Relaxed point defects in CuGaMg2Se4 (I-42m)

Each is one defect in a periodic cell, named by the atoms that it adds and removes. Nearby atoms may have rearranged, and its site needn't be the most stable one. Unless it was free, the lattice is the bulk crystal's, which may come from another functional.

Ga in place of one Mg atom (Cu16Ga17Mg31Se64, charge +1), relaxed in r2SCAN:
128
Lattice="0 -11.5573 -11.5062 -11.5573 0 -11.5062 11.5573 0 -11.5062" pbc="T T T"
Se -1.381 -10.058 -30.171
Ga 0.065 -11.552 -28.762
Se -4.335 -10.111 -27.439
Se 1.455 -10.107 -27.417
Se -1.457 -7.228 -27.419
Mg -2.891 -11.55 -25.89
Mg -5.787 -8.673 -25.882
Mg 0 -8.665 -25.877
Se -1.454 -10.103 -24.354
Se 4.334 -10.097 -24.353
Se -4.33 -7.238 -24.353
Se 1.458 -7.231 -24.353
Se -1.45 -4.324 -24.357
Se -7.266 -10.097 -24.324
Ga -2.886 -8.664 -23.013
Ga 2.89 -8.671 -23.012
Ga 8.678 -8.725 -23.02
Cu 0 -5.78 -23.025
Ga 2.884 -2.893 -23.012
Cu -0.008 -0.004 -22.993
Se -4.32 -10.102 -21.678
Se 1.455 -10.103 -21.673
Se 7.225 -10.104 -21.67
Se -7.222 -7.225 -21.667
Se -1.454 -7.232 -21.671
Se 4.321 -7.231 -21.676
Se -4.322 -4.32 -21.671
Se 1.457 -4.326 -21.67
Se -1.455 -1.473 -21.664
Se -10.162 -10.051 -21.612
Mg -2.891 -11.555 -20.135
Mg -5.76 -8.67 -20.139
Mg 0 -8.669 -20.135
Mg 5.76 -8.666 -20.139
Mg -2.888 -5.777 -20.139
Mg 2.891 -5.782 -20.134
Mg 8.656 -5.773 -20.11
Mg -0.002 -2.909 -20.133
Mg 2.903 -0.003 -20.112
Se -10.175 -7.277 -18.663
Se -7.193 -10.125 -18.602
Se -1.436 -10.126 -18.597
Se 4.341 -10.125 -18.6
Se -4.34 -7.212 -18.599
Se 1.436 -7.214 -18.597
Se 7.194 -7.21 -18.605
Se -7.221 -4.353 -18.605
Se -1.436 -4.35 -18.594
Se 4.349 -4.347 -18.602
Se -4.334 -1.423 -18.604
Se 1.447 -1.447 -18.606
Ga 5.777 -11.555 -17.262
Cu -8.661 -8.677 -17.299
Cu -2.887 -8.672 -17.272
Cu 2.889 -8.668 -17.27
Cu 8.662 -8.661 -17.302
Ga -5.775 -5.78 -17.263
Ga 0.003 -5.781 -17.256
Ga 11.495 -5.783 -17.255
Cu -2.885 -2.89 -17.274
Cu 2.902 -2.901 -17.266
Ga 5.771 -5.775 -17.245
Ga 5.788 -0.004 -17.245
Se -4.34 -10.121 -15.908
Se 1.436 -10.125 -15.915
Se -7.22 -7.224 -15.935
Se -1.436 -7.212 -15.917
Se 4.341 -7.215 -15.91
Se -10.132 -4.377 -15.947
Se -4.341 -4.347 -15.915
Se 1.43 -4.339 -15.916
Se 7.211 -4.344 -15.914
Se -7.215 -1.431 -15.916
Se -1.425 -1.399 -15.948
Se 4.346 -1.434 -15.915
Mg -5.77 -8.661 -14.378
Mg 0.003 -8.665 -14.399
Mg -8.666 -5.786 -14.387
Mg -2.877 -5.774 -14.379
Mg 2.894 -5.763 -14.389
Mg 8.655 -5.773 -14.372
Mg -11.551 -2.896 -14.389
Mg -5.781 -2.89 -14.385
Mg -0.004 -2.88 -14.39
Mg 5.78 -2.887 -14.382
Mg 2.905 -0.003 -14.373
Mg 8.669 -0.012 -14.389
Se -1.433 -10.118 -12.853
Se 1.439 -7.214 -12.852
Se 1.453 -1.455 -12.852
Se -4.29 -7.24 -12.82
Se -7.234 -4.323 -12.848
Se -1.436 -4.33 -12.828
Se 4.325 -4.321 -12.847
Se -4.324 -1.459 -12.847
Se 7.236 -1.455 -12.848
Se -10.115 -1.444 -12.83
Ga 2.889 -8.605 -11.516
Cu -5.778 -5.782 -11.521
Cu 0.015 -5.771 -11.488
Cu 5.788 -5.768 -11.524
Ga -2.884 -2.888 -11.502
Ga 2.896 -2.881 -11.514
Ga 8.665 -2.895 -11.516
Cu -5.775 0 -11.519
Cu 0.002 -0.001 -11.52
Cu 5.774 -0.009 -11.524
Se -4.317 -4.329 -10.163
Se 1.458 -4.303 -10.159
Se -1.454 -1.454 -10.163
Se 4.324 -1.456 -10.163
Se -7.245 -1.449 -10.169
Se -1.388 -7.283 -10.1
Mg 2.892 -5.768 -8.656
Mg 8.665 -0.006 -8.659
Ga 0.004 -8.669 -8.633
Mg -5.779 -2.886 -8.629
Mg 0.004 -2.871 -8.627
Mg 5.78 -2.888 -8.631
Mg 2.887 0 -8.633
Se -1.445 -4.331 -7.097
Se -4.346 -1.432 -7.093
Se 1.438 -1.431 -7.088
Cu -2.9 -2.879 -5.758
Cu 2.888 -2.89 -5.768
Ga -0.001 0.001 -5.751
Se -1.426 -1.439 -4.409
Mg 2.881 -0.002 -2.874

One Cu vacancy (Cu15Ga16Mg32Se64, charge -1), relaxed in r2SCAN:
127
Lattice="0 -11.5573 -11.5062 -11.5573 0 -11.5062 11.5573 0 -11.5062" pbc="T T T"
Se -1.431 -10.122 -30.135
Ga 0.002 -11.556 -28.799
Se -4.342 -10.121 -27.432
Se 1.43 -10.126 -27.435
Se -1.436 -7.213 -27.431
Mg 2.89 -11.553 -25.897
Mg -5.782 -8.674 -25.888
Mg 0.001 -8.667 -25.897
Mg -2.883 -5.774 -25.886
Mg 0.028 -2.872 -25.84
Se -7.231 -10.09 -24.352
Se -1.456 -10.102 -24.355
Se 4.324 -10.102 -24.356
Se -4.32 -7.237 -24.358
Se 1.453 -7.233 -24.356
Se -1.47 -4.326 -24.349
Cu 5.789 -11.556 -23.017
Ga -8.669 -8.67 -22.975
Ga -2.891 -8.667 -23.009
Ga 2.891 -8.666 -23.018
Cu -0.001 -5.77 -23.018
Cu 5.779 -5.778 -23.005
Ga -2.889 -2.887 -22.97
Se -10.089 -10.088 -21.711
Se -4.323 -10.101 -21.667
Se 1.456 -10.099 -21.669
Se 7.235 -10.085 -21.676
Se -7.213 -7.212 -21.67
Se -1.456 -7.236 -21.666
Se 4.318 -7.237 -21.666
Se -4.346 -4.344 -21.668
Se 1.467 -4.323 -21.676
Se -1.469 -1.467 -21.708
Mg -8.683 -11.523 -20.186
Mg -0.032 -2.871 -20.185
Mg -2.889 -11.555 -20.128
Mg -5.784 -8.662 -20.134
Mg -0.002 -8.668 -20.127
Mg 5.783 -8.673 -20.14
Mg -8.663 -5.783 -20.135
Mg -2.894 -5.773 -20.133
Mg 2.881 -5.772 -20.14
Mg -5.775 -2.893 -20.133
Se -7.211 -10.13 -18.604
Se -1.432 -10.125 -18.588
Se 4.342 -10.118 -18.593
Se -10.13 -7.211 -18.604
Se -4.341 -7.216 -18.593
Se 1.438 -7.215 -18.594
Se 7.213 -7.211 -18.601
Se -7.216 -4.342 -18.593
Se -1.426 -4.344 -18.605
Se 4.346 -4.344 -18.601
Se -4.345 -1.425 -18.605
Se 1.435 -1.432 -18.629
Ga -5.778 -11.551 -17.26
Cu -8.668 -8.668 -17.277
Cu -2.888 -8.669 -17.252
Cu 8.679 -8.677 -17.285
Ga -11.552 -5.778 -17.26
Ga -5.778 -5.778 -17.26
Ga -0.005 -5.778 -17.261
Ga 5.779 -5.778 -17.261
Cu -8.67 -2.889 -17.253
Cu -2.888 -2.888 -17.278
Cu 2.88 -2.879 -17.284
Ga -5.779 -0.005 -17.261
Cu 2.881 -8.677 -17.248
Se -4.346 -10.132 -15.91
Se 1.432 -10.124 -15.893
Se -7.214 -7.213 -15.922
Se -1.424 -7.21 -15.912
Se 4.347 -7.209 -15.918
Se -10.134 -4.345 -15.911
Se -4.343 -4.342 -15.924
Se 1.436 -4.341 -15.925
Se 7.21 -4.346 -15.916
Se -7.212 -1.424 -15.913
Se -1.429 -1.428 -15.931
Se 4.343 -1.434 -15.925
Mg -5.772 -8.661 -14.383
Mg -8.664 -5.772 -14.384
Mg -2.893 -5.782 -14.385
Mg 2.884 -5.78 -14.382
Mg -5.785 -2.893 -14.385
Mg 0 -2.886 -14.392
Mg 5.783 -2.88 -14.38
Mg -2.888 -0.001 -14.392
Mg -2.872 -11.524 -14.332
Mg -0.03 -8.683 -14.336
Mg -8.686 -0.031 -14.336
Se -1.452 -4.322 -12.851
Se 4.321 -4.319 -12.852
Se -4.323 -1.453 -12.851
Se -1.454 -10.099 -12.809
Se -4.34 -7.213 -12.847
Se 1.469 -7.229 -12.845
Se -7.216 -4.341 -12.848
Se -10.103 -1.455 -12.81
Se 1.457 -1.454 -12.849
Se 7.23 -1.466 -12.842
Ga -2.878 -8.672 -11.552
Ga -8.678 -2.88 -11.553
Cu 0.002 -5.786 -11.514
Cu 5.779 -5.779 -11.525
Ga -2.89 -2.89 -11.512
Ga 2.892 -2.889 -11.502
Cu -5.788 0 -11.514
Cu 0 0 -11.512
Se -1.466 -7.23 -10.169
Se -4.318 -4.317 -10.16
Se 1.456 -4.32 -10.16
Se -7.234 -1.468 -10.171
Se -1.457 -1.456 -10.162
Se 4.322 -1.453 -10.16
Mg 0.035 -8.683 -8.68
Mg 8.684 -0.03 -8.678
Mg -2.882 -5.781 -8.633
Mg -5.784 -2.88 -8.634
Mg 0.001 -2.887 -8.621
Mg 2.888 0.001 -8.621
Se -1.438 -4.34 -7.086
Se -4.342 -1.437 -7.087
Se 1.431 -1.431 -7.082
Cu -2.88 -2.88 -5.74
Ga -0.001 0 -5.724
Se -1.434 -1.43 -4.385

Mg in place of one Ga atom (Cu16Ga15Mg33Se64, charge -1), relaxed in r2SCAN:
128
Lattice="0 -11.5573 -11.5062 -11.5573 0 -11.5062 11.5573 0 -11.5062" pbc="T T T"
Se -1.497 -10.06 -30.166
Ga 0.003 -5.792 -28.764
Se -4.342 -10.131 -27.413
Se 1.5 -10.058 -27.365
Se -1.426 -7.216 -27.414
Mg 8.662 -11.554 -25.886
Mg 2.885 -11.518 -25.887
Mg -5.775 -8.673 -25.894
Mg 0.041 -8.676 -25.886
Mg 5.773 -8.667 -25.889
Mg -2.886 -5.786 -25.893
Mg 2.889 -5.786 -25.887
Mg 0.003 -2.893 -25.886
Se -7.234 -10.099 -24.354
Se -1.458 -10.102 -24.357
Se -4.324 -7.236 -24.35
Se -1.462 -4.325 -24.354
Se 4.339 -10.098 -24.331
Se 1.457 -7.218 -24.33
Cu -5.78 -11.548 -23.017
Ga -8.675 -8.675 -23.008
Ga -2.883 -8.676 -23.018
Ga 2.894 -8.662 -23.011
Cu -0.013 -5.78 -23.017
Ga 2.892 -2.894 -23.01
Cu -0.003 -0.002 -23.007
Se -10.101 -10.097 -21.666
Se -4.323 -10.098 -21.667
Se 1.456 -10.1 -21.67
Se 7.216 -10.095 -21.69
Se -7.237 -7.236 -21.671
Se -1.462 -7.236 -21.667
Se 4.323 -7.23 -21.66
Se -4.325 -4.323 -21.673
Se 1.456 -4.338 -21.689
Se -1.465 -1.458 -21.666
Mg 2.892 -11.553 -20.136
Mg 8.671 -11.516 -20.138
Mg -5.786 -8.674 -20.13
Mg 0.002 -8.666 -20.136
Mg 5.785 -8.664 -20.131
Mg 11.521 -8.672 -20.133
Mg -8.673 -5.784 -20.13
Mg -2.889 -5.774 -20.132
Mg 2.886 -5.77 -20.131
Mg 8.667 -5.787 -20.129
Mg -5.775 -2.885 -20.131
Mg 0.031 -2.883 -20.138
Mg 5.767 -2.893 -20.131
Mg 2.879 -0.038 -20.137
Se 1.493 -1.498 -18.662
Se -7.219 -10.129 -18.606
Se -1.437 -10.125 -18.6
Se 4.345 -10.121 -18.597
Se -10.125 -7.217 -18.604
Se -4.349 -7.212 -18.603
Se 1.431 -7.212 -18.597
Se 7.208 -7.209 -18.59
Se 4.346 -4.351 -18.591
Se -7.211 -4.347 -18.602
Se -1.436 -4.341 -18.607
Se -4.343 -1.428 -18.608
Cu -8.654 -8.66 -17.252
Cu -2.895 -8.669 -17.266
Cu 2.889 -8.666 -17.263
Cu 8.667 -8.666 -17.263
Ga -5.779 -5.778 -17.251
Ga -0.006 -5.767 -17.261
Ga 5.777 -5.78 -17.269
Cu -2.903 -2.894 -17.264
Cu 2.883 -2.898 -17.267
Cu 8.665 -2.895 -17.262
Ga -5.767 0.001 -17.259
Mg -0.002 -0.002 -17.256
Ga 5.763 -0.003 -17.261
Se -4.351 -10.126 -15.918
Se 1.43 -10.124 -15.913
Se -7.204 -7.204 -15.92
Se -1.439 -7.21 -15.919
Se 4.345 -7.21 -15.913
Se -10.122 -4.347 -15.916
Se -4.353 -4.35 -15.923
Se 1.422 -4.345 -15.908
Se 7.208 -4.35 -15.912
Se -1.503 -1.501 -15.86
Se -7.211 -1.433 -15.918
Se 4.339 -1.429 -15.91
Mg -0.008 -8.664 -14.381
Mg -2.891 -5.769 -14.384
Mg 2.882 -5.774 -14.388
Mg -5.774 -2.889 -14.383
Mg -0.043 -2.883 -14.381
Mg 5.77 -2.886 -14.389
Mg -8.666 -0.004 -14.38
Mg -2.885 -0.042 -14.38
Se -4.326 -7.23 -12.851
Se 1.457 -1.458 -12.852
Se -1.458 -10.102 -12.845
Se 1.457 -7.235 -12.848
Se -7.232 -4.325 -12.85
Se -1.459 -4.341 -12.824
Se 4.321 -4.324 -12.845
Se -10.103 -1.455 -12.845
Se -4.341 -1.461 -12.823
Se 7.23 -1.461 -12.849
Ga -2.894 -8.662 -11.504
Cu -5.779 -5.779 -11.509
Cu 0.01 -5.78 -11.511
Cu 5.777 -5.781 -11.513
Ga -2.895 -2.896 -11.505
Ga 2.881 -2.884 -11.512
Ga 8.671 -2.883 -11.502
Cu 0 -0.003 -11.52
Cu 5.778 -0.012 -11.512
Se -1.459 -7.219 -10.181
Se -4.326 -4.326 -10.153
Se 1.459 -4.323 -10.161
Se -7.221 -1.46 -10.181
Se -1.457 -1.458 -10.162
Se 4.32 -1.46 -10.162
Mg -0.004 -2.894 -8.629
Mg -2.896 -0.006 -8.63
Se -1.434 -4.348 -7.089
Se -4.348 -1.438 -7.091
Se 1.433 -1.434 -7.094
Cu 2.892 -2.892 -5.76
Ga -0.001 -0.001 -5.752
Se -1.434 -1.433 -4.408
